Relaxed crystal structures

CaZn (Cmcm), relaxed in r2SCAN:
{"group": "Cmcm", "cell": {"a": 4.216, "b": 11.246, "c": 4.41}, "sites": [["Ca", "4c", 0, 0.1453, 0.25], ["Zn", "4c", 0, 0.4392, 0.25]]}

TaB (Cmcm), relaxed in r2SCAN:
{"group": "Cmcm", "cell": {"a": 3.279, "b": 8.683, "c": 3.155}, "sites": [["Ta", "4c", 0, 0.1455, 0.25], ["B", "4c", 0, 0.44, 0.25]]}

VB (Cmcm), relaxed in r2SCAN:
{"group": "Cmcm", "cell": {"a": 3.031, "b": 8.004, "c": 2.957}, "sites": [["V", "4c", 0, 0.1476, 0.25], ["B", "4c", 0, 0.4373, 0.25]]}

MoB (Cmcm), relaxed in r2SCAN:
{"group": "Cmcm", "cell": {"a": 3.147, "b": 8.493, "c": 3.083}, "sites": [["Mo", "4c", 0, 0.1444, 0.25], ["B", "4c", 0, 0.4402, 0.25]]}

PdB (Cmcm), relaxed in r2SCAN:
{"group": "Cmcm", "cell": {"a": 3.472, "b": 7.673, "c": 3.13}, "sites": [["Pd", "4c", 0, 0.1534, 0.25], ["B", "4c", 0, 0.4516, 0.25]]}

WB (Cmcm), relaxed in r2SCAN:
{"group": "Cmcm", "cell": {"a": 3.161, "b": 8.456, "c": 3.096}, "sites": [["W", "4c", 0, 0.1446, 0.25], ["B", "4c", 0, 0.4387, 0.25]]}
